Relaxed crystal structures

Mo2NiB2 (Immm), relaxed in PBE:
{"group": "Immm", "cell": {"a": 3.19, "b": 4.567, "c": 7.112}, "sites": [["Mo", "4i", 0, 0, 0.3009], ["Ni", "2b", 0, 0.5, 0.5], ["B", "4g", 0, 0.2986, 0]]}

NbMoB2 (Amm2), relaxed in PBE:
{"group": "Amm2", "cell": {"a": 3.125, "b": 3.236, "c": 8.628}, "sites": [["Nb", "2a", 0, 0, 0.145], ["Mo", "2b", 0.5, 0, 0.8549], ["B", "2a", 0, 0, 0.4389], ["B", "2b", 0.5, 0, 0.5555]]}

TaMo2B6 (P6/mmm), relaxed in PBE:
{"group": "P6/mmm", "cell": {"a": 5.276, "c": 3.344}, "sites": [["Ta", "1a", 0, 0, 0], ["Mo", "2c", "1/3", "2/3", 0], ["B", "6k", 0.3343, 0, 0.5]]}

Nb2MoB2 (P4/mbm), relaxed in PBE:
{"group": "P4/mbm", "cell": {"a": 6.114, "c": 3.287}, "sites": [["Nb", "4h", 0.1789, 0.6789, 0.5], ["Mo", "2a", 0, 0, 0], ["B", "4g", 0.3917, 0.8917, 0]]}

HfMo2B6 (P6/mmm), relaxed in PBE:
{"group": "P6/mmm", "cell": {"a": 5.308, "c": 3.384}, "sites": [["Hf", "1a", 0, 0, 0], ["Mo", "2c", "1/3", "2/3", 0], ["B", "6k", 0.3362, 0, 0.5]]}

Nb2MoB2 (Cmmm), relaxed in PBE:
{"group": "Cmmm", "cell": {"a": 3.181, "b": 11.851, "c": 3.282}, "sites": [["Mo", "2a", 0, 0, 0], ["B", "4i", 0, 0.2076, 0], ["Nb", "4j", 0, 0.3606, 0.5]]}

WMoB2 (I41md), relaxed in PBE:
{"group": "I4_1md", "cell": {"a": 3.133, "c": 17.003}, "sites": [["Mo", "4a", 0, 0, 0.178], ["W", "4a", 0, 0, 0.5718], ["B", "4a", 0, 0, 0.0308], ["B", "4a", 0, 0, 0.7195]]}

NbMoB3 (Cmcm), relaxed in PBE:
{"group": "Cmcm", "cell": {"a": 3.254, "b": 19.279, "c": 3.103}, "sites": [["Nb", "4c", 0, 0.4291, 0.25], ["Mo", "4c", 0, 0.7016, 0.25], ["B", "4c", 0, 0.0232, 0.25], ["B", "4c", 0, 0.118, 0.25], ["B", "4c", 0, 0.8307, 0.25]]}

NbMoB (Fmmm), relaxed in PBE:
{"group": "Fmmm", "cell": {"a": 7.931, "b": 8.054, "c": 4.873}, "sites": [["Nb", "8g", 0.171, 0, 0], ["Mo", "8h", 0, 0.3283, 0], ["B", "8f", 0.25, 0.25, 0.25]]}

NbVB (Fmmm), relaxed in PBE:
{"group": "Fmmm", "cell": {"a": 7.833, "b": 7.99, "c": 4.694}, "sites": [["Nb", "8g", 0.1648, 0, 0], ["V", "8h", 0, 0.3312, 0], ["B", "8f", 0.25, 0.25, 0.25]]}
